Relaxed structures from a DFT study of an O vacancy near the interface of amorphous HfO2 on amorphous SiO2

They can include metastable forms and reference structures, such as a clean host or a free molecule. Learned potentials proposed many of the starting structures, and made any amorphous part.

A periodic cell (Hf40O149Si35, charge +1, net moment 1 μB), relaxed in r2SCAN:
224
Lattice="11 0 0 0 11 0 0 0 24.3671" pbc="T T T"
O 7.07 3.699 0.076
Hf 8.062 7.354 0.143
Si 8.023 2.378 0.174
Hf 3.344 10.753 0.225
O 1.226 3.266 0.581
O 0.847 8.72 0.59
O 7.052 1.261 0.909
Hf 4.358 7.594 0.893
O 9.331 2.796 1.089
Hf 10.629 4.606 1.149
O 6.268 8.016 1.2
O 1.666 0.256 1.292
O 9.081 8.716 1.389
Hf 7.282 10.09 1.433
Hf 10.844 10.38 1.39
O 8.744 5.854 1.531
O 4.018 0.888 1.879
O 3.494 9.286 1.871
O 9.024 0.13 1.989
Hf 2.258 2.091 2.072
O 0.678 5.845 2.3
O 4.175 3.383 2.518
O 3.466 6.703 2.478
Hf 5.674 1.959 2.685
O 5.889 10.797 2.914
O 0.169 1.361 2.951
O 7.393 3.011 2.981
O 0.211 9.098 3.022
Hf 9.25 1.868 3.099
O 9.833 4.096 3.248
Hf 7.928 4.959 3.217
Hf 1.655 7.604 3.231
O 7.54 9.062 3.243
O 1.526 3.427 3.428
Hf 9.356 8.232 3.385
Hf 3.765 10.452 3.499
O 6.008 5.495 3.642
Hf 4.036 5.086 3.665
O 2.565 0.988 3.929
O 8.16 0.571 4.355
Hf 0.401 4.942 4.351
O 8.365 6.636 4.37
O 10.922 7.058 4.414
O 2.798 8.748 4.459
O 5.346 1.713 4.613
O 2.206 5.961 4.592
Hf 6.75 10.034 4.762
Hf 1.143 1.933 5.006
O 9.998 2.258 5.212
O 4.766 10.16 5.195
O 3.929 3.908 5.337
O 9.244 9.084 5.293
O 7.641 4.381 5.487
O 6.223 8.173 5.513
O 4.504 6.32 5.559
O 0.336 0.104 5.742
Hf 6.564 6.199 5.71
O 1.306 3.844 5.838
Hf 9.264 0.258 6.017
O 10.158 5.22 6.054
Hf 4.161 8.379 6.114
Hf 9.841 7.237 6.207
Hf 4.492 2.214 6.335
O 2.492 1.647 6.618
Hf 9.047 3.525 6.614
Hf 2.776 5.167 6.576
O 8.206 1.662 7.06
O 8.067 6.778 7.072
O 0.468 8.004 7.114
O 2.79 9.769 7.326
Hf 0.817 10.03 7.339
O 3.172 7.042 7.437
O 5.071 0.539 7.468
O 5.896 2.977 7.643
O 9.721 10.345 7.78
O 5.112 8.784 7.894
O 10.968 3.025 7.999
O 3.422 3.73 7.955
O 1.269 5.497 8.022
O 5.835 5.811 8.084
Hf 6.722 1.195 8.437
Hf 1.843 2.272 8.483
O 8.753 4.207 8.519
O 0.871 0.499 8.726
Hf 1.706 7.391 8.799
Hf 4.058 10.351 8.906
Hf 7.808 6.072 8.967
Hf 10.83 4.629 9.213
O 9.81 6.495 9.233
Hf 5.082 4.104 9.261
Hf 4.928 7.405 9.336
O 3.401 1.304 9.431
O 0.453 8.955 9.503
O 3.208 8.525 9.639
O 6.138 10.518 9.612
O 8.481 1.296 9.685
Hf 10.049 10.916 9.748
O 6.97 7.664 9.781
O 3.793 5.83 9.917
O 6.003 2.288 10.078
O 1.392 3.537 10.247
O 6.853 4.727 10.249
O 1.085 6.291 10.499
O 9.085 9.33 10.633
Hf 8.004 3.069 10.665
O 9.876 3.785 10.933
Hf 10.427 7.723 10.86
O 3.983 3.667 11.014
Hf 7.078 9.389 11.021
O 10.833 0.921 11.196
O 3.898 10.602 11.228
O 5.144 8.356 11.269
Hf 4.172 1.681 11.388
Hf 2.591 5.096 11.471
Hf 0.294 2.646 11.909
O 8.985 6.691 11.86
O 7.4 10.954 12.148
Si 4.195 9.329 12.183
O 2.372 1.896 12.327
O 7.838 2.515 12.499
O 0.361 7.966 12.543
O 5.431 1.571 12.87
O 1.084 4.378 12.962
O 3.509 5.947 12.989
O 7.284 8.245 12.973
O 2.949 8.719 13.002
Si 7.005 1.226 13.056
Si 8.419 7.084 13.303
O 5.25 9.772 13.371
Si 1.868 1.454 13.85
O 0.348 1.96 13.791
O 1.996 10.884 13.99
O 7.74 5.878 14.128
Si 0.082 7.659 14.098
Si 6.183 8.704 14.147
O 9.691 4.199 14.235
O 9.477 7.826 14.286
Si 0.284 4.608 14.416
Si 4.347 6.07 14.363
O 5.382 7.341 14.4
Si 2.333 9.377 14.369
O 7.415 0.94 14.589
O 5.093 4.64 14.579
O 0.472 6.192 14.607
O 2.837 2.199 14.878
O 0.993 8.689 14.928
Si 8.439 4.787 15.118
O 7.061 9.412 15.303
O 3.43 9.333 15.55
O 7.254 3.836 15.718
O 3.489 6.317 15.732
O 0.746 3.935 15.805
Si 7.679 10.881 15.761
Si 5.636 3.937 15.947
O 9.235 10.942 16.242
O 4.982 2.479 16.255
Si 3.43 2.032 16.375
O 9.17 5.479 16.38
O 0.333 1.479 16.836
O 3.118 0.544 16.892
Si 3.385 9.971 17.037
O 6.867 0.303 17.082
Si 0.927 2.991 17.105
O 5.099 4.852 17.193
Si 4.22 6.229 17.188
Si 10.038 0.694 17.448
O 2.531 2.962 17.354
O 5.327 7.383 17.442
O 4.793 9.866 17.732
Si 8.964 5.753 17.954
O 2.385 9.107 17.965
O 9.177 1.846 18.228
O 7.644 6.591 18.166
Si 6.192 10.401 18.218
O 3.105 6.502 18.331
O 0.189 3.516 18.455
O 10.227 6.58 18.505
Si 6.462 7.545 18.586
O 7.032 9.062 18.577
O 10.413 10.618 18.607
O 8.737 4.375 18.758
Si 2.619 7.901 19.035
Si 9.718 3.142 19.052
O 5.984 0.3 19.521
O 1.241 7.628 19.768
Si 10.697 7.25 19.889
O 5.93 7.109 20.058
Si 9.917 10.226 20.106
O 3.677 8.385 20.18
O 9.888 8.616 20.23
O 8.442 10.799 20.42
Si 7.043 0.545 20.695
O 9.709 2.901 20.669
O 7.233 2.131 20.814
O 10.501 6.177 21.098
Si 4.748 7.556 21.074
O 10.92 10.897 21.195
Si 8.4 2.885 21.629
O 3.961 6.285 21.699
O 7.85 4.352 22.014
O 6.372 10.994 22.048
O 5.432 8.505 22.225
O 1.008 1.869 22.616
O 1.054 7.501 22.644
Si 0.442 0.332 22.651
O 5.228 4.225 22.664
Si 10.683 6.576 22.659
O 2.615 4.112 22.782
Si 3.901 5.143 22.864
O 8.596 2.071 23.041
Si 6.162 9.731 22.994
O 1.748 10.284 22.973
Si 6.713 4.636 23.145
O 9.442 7.447 23.148
Si 1.994 2.804 23.519
O 6.788 6.166 23.572
Si 1.617 8.677 23.561
O 10.786 5.329 23.706
O 3.219 8.618 23.847
O 7.535 9.336 23.77
O 10.468 0.028 23.879
O 3.119 1.799 24.127
O 3.948 5.916 24.278
O 5.303 10.264 24.289

A periodic cell (Hf40O149Si35, charge +2), relaxed in r2SCAN:
224
Lattice="11 0 0 0 11 0 0 0 24.3671" pbc="T T T"
O 7.05 3.659 0.09
Hf 8.033 7.32 0.145
Si 8.023 2.352 0.173
Hf 3.335 10.742 0.215
O 1.205 3.267 0.588
O 0.869 8.722 0.692
O 7.062 1.225 0.905
Hf 4.335 7.575 0.864
O 9.317 2.76 1.119
Hf 10.605 4.585 1.155
O 6.241 8.014 1.165
O 1.684 0.255 1.333
O 9.056 8.69 1.396
Hf 7.258 10.062 1.382
Hf 10.845 10.421 1.47
O 8.719 5.833 1.556
O 4.031 0.886 1.865
O 3.508 9.285 1.856
Hf 2.286 2.11 2.048
O 8.972 0.079 2.095
O 0.644 5.835 2.313
O 4.154 3.388 2.509
O 3.444 6.704 2.467
Hf 5.652 1.961 2.67
O 5.885 10.77 2.898
O 0.11 1.288 2.963
O 7.378 2.989 3.004
Hf 9.212 1.844 3.126
O 0.162 9.113 3.082
Hf 7.92 4.943 3.242
Hf 1.625 7.605 3.21
O 7.458 8.97 3.196
O 9.814 4.064 3.277
O 1.481 3.398 3.417
Hf 9.323 8.228 3.384
Hf 3.734 10.446 3.479
Hf 4.032 5.104 3.66
O 6.004 5.491 3.653
O 2.559 1.002 3.908
Hf 0.386 4.934 4.349
O 8.355 6.63 4.4
O 10.884 7.062 4.418
O 2.774 8.746 4.441
O 8.088 0.52 4.498
O 5.314 1.711 4.588
O 2.186 5.96 4.578
Hf 6.733 9.985 4.658
Hf 1.167 1.934 5.006
O 10.002 2.206 5.23
O 4.767 10.139 5.151
O 3.931 3.911 5.329
O 9.11 9.143 5.315
O 7.631 4.364 5.513
O 4.492 6.328 5.544
O 6.222 8.171 5.528
Hf 6.554 6.191 5.731
O 0.403 0.085 5.794
O 1.304 3.84 5.829
Hf 9.4 0.23 6.008
O 10.14 5.193 6.073
Hf 4.15 8.382 6.104
Hf 9.833 7.196 6.218
Hf 4.508 2.221 6.331
O 2.517 1.661 6.613
Hf 9.023 3.481 6.643
Hf 2.773 5.167 6.565
O 8.194 1.565 7.05
O 8.056 6.783 7.08
O 0.467 7.979 7.103
O 2.817 9.8 7.306
O 5.154 0.526 7.425
O 3.162 7.044 7.421
Hf 0.852 9.983 7.425
O 5.899 2.998 7.658
O 9.709 10.343 7.773
O 5.12 8.786 7.882
O 10.949 3.007 7.986
O 3.426 3.742 7.951
O 1.272 5.47 8.019
O 5.832 5.823 8.082
Hf 6.716 1.25 8.487
Hf 1.849 2.278 8.485
O 8.729 4.197 8.524
O 0.861 0.511 8.753
Hf 1.727 7.344 8.819
Hf 4.092 10.358 8.896
Hf 7.81 6.088 8.981
Hf 10.821 4.614 9.209
O 9.818 6.491 9.206
Hf 5.065 4.131 9.269
Hf 4.932 7.417 9.337
O 3.434 1.313 9.399
O 0.483 8.935 9.465
O 3.216 8.543 9.614
O 6.158 10.543 9.608
O 8.484 1.357 9.703
O 6.977 7.694 9.763
Hf 10.018 10.979 9.76
O 3.762 5.856 9.906
O 6 2.332 10.108
O 1.38 3.518 10.234
O 6.836 4.769 10.268
O 1.069 6.27 10.501
O 9.095 9.357 10.61
Hf 7.988 3.121 10.711
Hf 10.424 7.735 10.84
O 9.875 3.799 10.94
O 3.968 3.682 11.011
Hf 7.088 9.399 11.034
O 10.821 0.912 11.228
O 3.91 10.615 11.212
O 5.147 8.373 11.253
Hf 4.166 1.692 11.395
Hf 2.579 5.101 11.495
O 8.964 6.71 11.815
Hf 0.29 2.649 11.925
O 7.411 10.981 12.132
Si 4.2 9.342 12.176
O 2.365 1.906 12.323
O 7.826 2.539 12.53
O 0.36 7.952 12.517
O 5.427 1.571 12.868
O 1.089 4.378 12.963
O 3.51 5.957 12.99
O 7.284 8.252 12.961
O 2.95 8.731 12.985
Si 7.003 1.232 13.068
Si 8.414 7.079 13.276
O 5.262 9.777 13.358
O 0.351 1.964 13.798
Si 1.873 1.463 13.856
O 2.016 10.894 13.978
O 7.74 5.865 14.088
Si 0.084 7.656 14.08
Si 6.187 8.706 14.148
O 9.698 4.207 14.23
O 9.478 7.812 14.254
Si 0.288 4.614 14.428
Si 4.35 6.073 14.368
O 5.386 7.343 14.392
Si 2.333 9.383 14.358
O 7.42 0.928 14.591
O 5.092 4.641 14.576
O 0.488 6.198 14.6
O 2.841 2.217 14.874
O 0.98 8.707 14.897
Si 8.436 4.793 15.108
O 7.071 9.405 15.3
O 3.421 9.321 15.542
O 7.254 3.842 15.709
O 3.491 6.322 15.732
O 0.745 3.937 15.813
Si 7.687 10.873 15.77
Si 5.636 3.937 15.946
O 4.985 2.477 16.251
O 9.24 10.932 16.257
Si 3.432 2.034 16.374
O 9.158 5.505 16.363
O 0.332 1.478 16.843
O 3.109 0.54 16.867
Si 3.375 9.968 17.028
O 6.867 0.297 17.082
Si 0.927 2.989 17.115
O 5.096 4.85 17.191
Si 4.217 6.228 17.192
O 2.532 2.959 17.357
O 5.326 7.378 17.449
Si 10.04 0.692 17.463
O 4.788 9.865 17.712
Si 8.966 5.761 17.945
O 2.378 9.107 17.962
O 9.171 1.845 18.232
O 7.658 6.613 18.174
Si 6.178 10.403 18.215
O 3.094 6.501 18.328
O 0.186 3.515 18.461
O 10.24 6.569 18.503
Si 6.459 7.544 18.594
O 7.011 9.068 18.597
O 10.42 10.629 18.635
O 8.73 4.377 18.734
Si 9.709 3.146 19.047
Si 2.611 7.901 19.033
O 5.961 0.319 19.506
O 1.238 7.638 19.783
Si 10.696 7.247 19.888
O 5.928 7.093 20.064
Si 9.895 10.216 20.118
O 3.677 8.377 20.176
O 9.871 8.605 20.227
O 8.417 10.793 20.407
Si 7.02 0.541 20.682
O 9.691 2.913 20.667
O 7.214 2.124 20.835
O 10.505 6.172 21.102
Si 4.736 7.532 21.068
O 10.861 10.869 21.255
Si 8.389 2.882 21.631
O 3.946 6.258 21.687
O 7.825 4.341 22.036
O 6.345 10.966 22.025
O 5.41 8.468 22.242
O 0.962 1.853 22.645
Si 0.387 0.32 22.7
O 5.195 4.192 22.684
Si 10.647 6.561 22.665
O 1.002 7.504 22.709
O 2.579 4.096 22.768
Si 3.871 5.121 22.853
O 8.611 2.069 23.045
Si 6.144 9.709 22.974
O 1.695 10.277 23.032
O 9.39 7.418 23.137
Si 6.681 4.601 23.162
Si 1.96 2.799 23.517
O 6.745 6.125 23.614
Si 1.579 8.671 23.622
O 10.742 5.313 23.72
O 3.192 8.615 23.846
O 7.523 9.319 23.753
O 10.436 0.031 23.957
O 3.087 1.805 24.146
O 3.9 5.897 24.268
O 5.296 10.261 24.274

A periodic cell (Hf40O149Si35, charge +2), relaxed in r2SCAN:
224
Lattice="11 0 0 0 11 0 0 0 24.3671" pbc="T T T"
O 6.955 3.618 0.11
Hf 3.283 10.752 0.142
Si 7.976 2.345 0.182
Hf 7.989 7.32 0.198
O 1.157 3.264 0.557
O 0.78 8.716 0.651
Hf 4.32 7.591 0.836
O 7.011 1.212 0.926
O 9.275 2.776 1.103
Hf 10.558 4.607 1.139
O 1.668 0.212 1.323
O 6.221 8.034 1.305
Hf 10.806 10.438 1.449
O 8.698 5.754 1.487
O 8.943 8.661 1.512
Hf 7.21 10.028 1.528
O 3.958 0.918 1.796
O 3.403 9.239 1.803
Hf 2.187 2.097 2.018
O 8.958 0.111 2.099
O 0.638 5.832 2.305
O 3.447 6.702 2.43
Hf 5.617 1.986 2.525
O 4.165 3.429 2.49
O 0.117 1.338 2.839
O 5.729 10.765 2.89
O 7.355 3.018 2.961
Hf 9.223 1.88 3.118
Hf 1.591 7.615 3.149
O 0.164 9.157 3.064
Hf 7.912 4.944 3.216
O 9.81 4.095 3.279
O 1.48 3.405 3.425
Hf 3.599 10.433 3.391
Hf 9.28 8.39 3.517
O 7.513 9.297 3.48
Hf 4.062 5.139 3.638
O 6.021 5.593 3.6
O 2.538 1.045 3.873
Hf 0.425 4.956 4.338
O 8.326 6.732 4.337
O 10.912 7.083 4.43
O 2.719 8.7 4.422
O 8.132 0.645 4.548
O 5.449 1.649 4.48
O 2.239 5.941 4.559
Hf 6.452 10.434 4.833
Hf 1.242 1.993 5.053
O 10.087 2.269 5.192
O 4.456 10.266 5.162
O 4.087 3.902 5.341
O 7.622 4.455 5.471
O 4.536 6.399 5.529
O 6.136 8.412 5.541
O 9.377 9.165 5.468
Hf 6.604 6.408 5.602
O 0.478 0.175 5.849
O 1.403 3.874 5.839
Hf 9.46 0.297 6.025
O 10.193 5.216 6.047
Hf 4.103 8.446 6.108
Hf 4.659 2.164 6.229
Hf 9.928 7.241 6.26
O 2.678 1.675 6.59
Hf 9.033 3.558 6.555
Hf 2.871 5.164 6.569
O 5.941 0.438 6.823
O 8.075 6.836 7.037
O 8.383 1.674 7.105
O 0.569 8.002 7.131
O 2.848 9.832 7.381
O 3.236 7.041 7.478
Hf 0.871 10.019 7.452
O 5.893 2.905 7.689
O 9.788 10.432 7.817
O 5.091 8.819 7.944
O 0.109 2.978 7.98
O 3.466 3.788 7.999
O 1.315 5.48 7.982
O 5.856 5.804 8.129
Hf 6.839 1.208 8.44
Hf 1.971 2.276 8.476
O 8.825 4.218 8.458
O 1.013 0.491 8.838
Hf 1.726 7.322 8.812
Hf 7.853 6.077 8.937
O 9.875 6.505 9.136
Hf 4.033 10.217 9.054
Hf 10.888 4.585 9.174
O 3.67 1.263 9.275
Hf 5.127 4.097 9.288
Hf 4.964 7.357 9.315
O 0.483 8.947 9.494
O 6.13 10.569 9.575
O 8.543 1.305 9.709
O 3.187 8.476 9.699
O 6.999 7.67 9.751
Hf 10.108 10.933 9.813
O 3.816 5.829 9.963
O 6.081 2.313 10.123
O 1.462 3.494 10.233
O 6.933 4.736 10.241
O 1.082 6.222 10.482
O 9.111 9.33 10.621
Hf 8.047 3.076 10.715
Hf 10.434 7.694 10.829
O 9.939 3.768 10.904
O 4.023 3.647 11.016
Hf 7.1 9.399 10.994
O 5.163 8.408 11.219
O 3.861 10.597 11.246
O 10.838 0.895 11.291
Hf 4.267 1.671 11.36
Hf 2.62 5.076 11.497
O 8.961 6.675 11.775
Hf 0.363 2.644 11.915
O 7.407 10.958 12.125
Si 4.202 9.318 12.198
O 2.44 1.9 12.299
O 7.876 2.512 12.539
O 0.386 7.885 12.499
O 5.463 1.562 12.872
O 7.285 8.234 12.928
O 1.102 4.38 12.974
O 3.536 5.929 13.002
O 2.965 8.683 13.003
Si 7.037 1.215 13.071
Si 8.41 7.05 13.236
O 5.263 9.759 13.371
Si 1.947 1.457 13.834
O 0.426 1.961 13.79
O 7.738 5.835 14.047
O 2.091 10.885 13.954
Si 0.089 7.632 14.066
Si 6.207 8.685 14.137
O 9.71 4.202 14.249
O 9.479 7.782 14.208
Si 0.302 4.604 14.442
Si 4.367 6.056 14.383
O 5.407 7.324 14.391
Si 2.339 9.367 14.36
O 7.436 0.906 14.594
O 5.104 4.624 14.6
O 0.501 6.191 14.628
O 2.894 2.214 14.869
O 0.956 8.724 14.862
Si 8.437 4.796 15.101
O 7.093 9.382 15.288
O 3.401 9.286 15.565
O 7.268 3.84 15.723
O 3.509 6.316 15.744
O 0.748 3.927 15.833
Si 7.688 10.852 15.777
Si 5.649 3.929 15.974
O 5.004 2.469 16.288
O 9.126 5.562 16.344
O 9.236 10.921 16.265
Si 3.448 2.025 16.382
O 3.117 0.528 16.859
O 0.328 1.464 16.851
Si 3.363 9.955 17.041
O 6.848 0.275 17.076
Si 0.929 2.972 17.13
O 5.103 4.846 17.214
Si 4.231 6.229 17.207
O 2.536 2.939 17.363
O 5.354 7.368 17.45
Si 10.036 0.682 17.468
O 4.773 9.844 17.732
Si 8.968 5.77 17.935
O 2.356 9.114 17.983
O 9.167 1.829 18.247
O 7.675 6.618 18.242
Si 6.162 10.396 18.226
O 3.11 6.521 18.341
O 0.189 3.486 18.485
O 10.257 6.558 18.487
Si 6.463 7.548 18.617
O 7.01 9.072 18.609
O 10.407 10.608 18.63
O 8.734 4.366 18.686
Si 9.697 3.14 19.052
Si 2.6 7.908 19.053
O 5.938 0.311 19.518
O 1.227 7.621 19.796
Si 10.68 7.24 19.882
O 5.906 7.111 20.08
Si 9.863 10.205 20.107
O 3.659 8.401 20.198
O 9.846 8.595 20.214
O 8.391 10.795 20.4
Si 6.995 0.534 20.699
O 9.629 2.944 20.677
O 7.166 2.122 20.851
O 10.443 6.172 21.093
Si 4.714 7.545 21.085
O 10.825 10.867 21.238
Si 8.329 2.901 21.645
O 3.91 6.266 21.672
O 6.343 10.943 22.049
O 7.759 4.354 22.08
O 5.402 8.449 22.279
O 0.886 1.876 22.604
Si 0.336 0.336 22.679
O 2.518 4.112 22.737
O 5.133 4.205 22.698
Si 10.591 6.562 22.657
O 0.929 7.527 22.669
Si 3.807 5.138 22.843
Si 6.134 9.698 23.018
O 1.643 10.291 23.013
O 8.555 2.072 23.051
Si 6.609 4.605 23.207
O 9.324 7.388 23.167
Si 1.896 2.81 23.474
Si 1.52 8.674 23.596
O 10.734 5.313 23.699
O 6.656 6.12 23.711
O 3.132 8.614 23.805
O 7.485 9.307 23.833
O 10.391 0.053 23.94
O 3.019 1.789 24.062
O 3.82 5.92 24.25
O 5.232 10.223 24.289

A periodic cell (Hf40O149Si35), relaxed in r2SCAN:
224
Lattice="11 0 0 0 11 0 0 0 24.3671" pbc="T T T"
O 7.057 3.714 0.067
Si 8.005 2.389 0.181
Hf 8.055 7.37 0.156
Hf 3.337 10.769 0.225
O 1.225 3.272 0.57
O 0.83 8.738 0.584
O 7.028 1.277 0.912
Hf 4.346 7.609 0.91
O 9.319 2.812 1.078
Hf 10.617 4.614 1.157
O 6.26 8.018 1.221
O 1.655 0.276 1.266
O 9.061 8.727 1.4
Hf 10.834 10.406 1.397
O 8.731 5.855 1.511
Hf 7.274 10.104 1.474
O 4.002 0.903 1.871
O 3.482 9.299 1.875
O 9.015 0.156 1.965
Hf 2.244 2.102 2.076
O 0.673 5.859 2.292
O 4.16 3.391 2.519
O 3.451 6.713 2.48
Hf 5.664 1.966 2.692
O 0.162 1.369 2.916
O 5.865 10.818 2.924
O 7.379 3.03 2.967
O 0.206 9.12 3.014
Hf 9.24 1.886 3.106
O 9.821 4.126 3.229
Hf 7.911 4.977 3.214
Hf 1.635 7.62 3.233
O 7.551 9.126 3.287
O 1.508 3.442 3.417
Hf 9.34 8.263 3.404
Hf 3.763 10.464 3.507
O 5.988 5.51 3.636
Hf 4.019 5.093 3.674
O 2.55 0.997 3.918
O 8.16 0.609 4.329
Hf 0.392 4.959 4.349
O 8.35 6.656 4.357
O 10.919 7.075 4.41
O 2.78 8.759 4.46
O 5.33 1.712 4.617
O 2.196 5.97 4.597
Hf 6.714 10.075 4.847
Hf 1.112 1.937 4.995
O 9.997 2.318 5.171
O 4.722 10.18 5.23
O 3.907 3.902 5.333
O 9.266 9.076 5.304
O 7.639 4.405 5.459
O 6.194 8.181 5.516
O 4.488 6.314 5.563
O 0.295 0.116 5.666
Hf 6.548 6.211 5.711
O 1.292 3.853 5.832
O 10.168 5.258 6.045
Hf 9.157 0.285 6.056
Hf 4.136 8.376 6.126
Hf 9.824 7.271 6.212
Hf 4.457 2.202 6.335
O 2.443 1.629 6.61
Hf 9.067 3.568 6.581
Hf 2.759 5.156 6.586
O 8.275 1.755 7.096
O 8.056 6.775 7.073
O 0.454 8.02 7.122
Hf 0.801 10.062 7.234
O 2.764 9.72 7.342
O 3.158 7.026 7.45
O 4.941 0.54 7.51
O 5.902 2.911 7.61
O 9.755 10.309 7.767
O 3.414 3.692 7.941
O 5.081 8.755 7.903
O 10.978 3.03 7.995
O 1.254 5.501 8.028
O 5.827 5.774 8.065
Hf 6.744 1.044 8.291
Hf 1.821 2.243 8.483
O 8.769 4.21 8.499
O 0.867 0.465 8.682
Hf 1.672 7.409 8.789
Hf 4.018 10.331 8.928
Hf 7.789 6.032 8.956
Hf 5.095 4.029 9.242
Hf 10.817 4.619 9.219
O 9.786 6.479 9.255
Hf 4.901 7.369 9.333
O 3.338 1.272 9.471
O 0.42 8.938 9.565
O 6.101 10.459 9.595
O 8.447 1.174 9.652
O 3.183 8.486 9.664
Hf 10.071 10.82 9.727
O 6.938 7.604 9.803
O 3.795 5.783 9.917
O 5.968 2.215 10.055
O 6.853 4.651 10.211
O 1.383 3.53 10.255
O 1.074 6.275 10.498
Hf 7.981 2.954 10.593
O 9.058 9.275 10.646
O 9.847 3.722 10.904
Hf 10.41 7.68 10.884
O 3.98 3.634 11.009
Hf 7.052 9.357 10.992
O 10.834 0.899 11.148
O 3.884 10.576 11.246
O 5.123 8.323 11.286
Hf 4.187 1.658 11.376
Hf 2.585 5.066 11.445
Hf 0.277 2.615 11.886
O 8.979 6.644 11.903
Si 4.177 9.3 12.193
O 7.351 10.897 12.159
O 2.368 1.877 12.325
O 7.841 2.452 12.45
O 0.348 7.943 12.567
O 5.422 1.556 12.892
Si 6.991 1.192 13.044
O 1.045 4.356 12.956
O 3.485 5.913 12.99
O 7.265 8.217 12.982
O 2.928 8.692 13.016
Si 8.401 7.065 13.328
O 5.215 9.746 13.395
Si 1.853 1.435 13.834
O 0.328 1.927 13.774
O 1.983 10.865 14.006
Si 0.062 7.637 14.117
Si 6.163 8.678 14.147
O 9.658 4.175 14.249
O 7.715 5.872 14.169
O 9.459 7.813 14.312
Si 0.254 4.584 14.406
Si 4.322 6.048 14.359
O 5.358 7.316 14.405
Si 2.315 9.355 14.378
O 7.423 0.921 14.579
O 5.073 4.62 14.588
O 0.442 6.166 14.624
O 2.808 2.183 14.88
O 0.979 8.665 14.948
Si 8.416 4.768 15.137
O 7.038 9.39 15.307
O 3.411 9.311 15.566
O 7.232 3.816 15.738
O 3.468 6.297 15.734
O 0.719 3.908 15.797
Si 7.654 10.862 15.754
Si 5.613 3.922 15.955
O 4.953 2.467 16.266
O 9.203 10.916 16.26
Si 3.401 2.019 16.372
O 9.153 5.452 16.402
O 0.303 1.46 16.837
O 3.098 0.531 16.896
Si 3.362 9.959 17.045
O 6.824 0.296 17.063
Si 0.898 2.973 17.099
O 5.08 4.841 17.202
Si 4.207 6.222 17.185
O 2.501 2.944 17.356
O 5.321 7.374 17.427
Si 10.011 0.677 17.453
O 4.762 9.854 17.761
Si 8.945 5.737 17.971
O 2.356 9.103 17.974
O 9.15 1.831 18.235
O 7.63 6.582 18.184
Si 6.17 10.396 18.213
O 3.101 6.506 18.335
O 0.16 3.502 18.449
O 10.209 6.564 18.52
Si 6.447 7.544 18.58
O 7.022 9.06 18.558
O 10.398 10.608 18.613
O 8.712 4.361 18.776
Si 2.603 7.898 19.043
Si 9.695 3.126 19.059
O 5.98 0.295 19.519
O 1.227 7.61 19.771
Si 10.683 7.241 19.901
O 5.906 7.124 20.052
Si 9.907 10.221 20.115
O 3.656 8.395 20.186
O 9.88 8.611 20.236
O 8.43 10.788 20.427
Si 7.033 0.541 20.699
O 9.697 2.886 20.674
O 7.223 2.128 20.806
O 10.486 6.176 21.113
Si 4.733 7.57 21.08
O 10.914 10.901 21.192
Si 8.384 2.882 21.634
O 3.947 6.298 21.699
O 7.839 4.354 22.004
O 6.358 10.998 22.051
O 5.425 8.519 22.222
Si 0.438 0.339 22.65
O 1.003 1.877 22.605
O 1.045 7.512 22.642
O 5.223 4.244 22.653
Si 10.675 6.586 22.673
O 2.611 4.124 22.777
Si 3.893 5.156 22.868
O 8.57 2.071 23.043
Si 6.155 9.739 23.008
O 1.744 10.29 22.961
Si 6.708 4.653 23.14
O 9.436 7.462 23.156
Si 1.992 2.81 23.512
O 6.788 6.185 23.555
Si 1.608 8.688 23.562
O 10.781 5.336 23.709
O 7.523 9.345 23.782
O 10.46 0.037 23.871
O 3.208 8.623 23.85
O 3.126 1.803 24.092
O 3.947 5.929 24.279
O 5.289 10.266 24.293
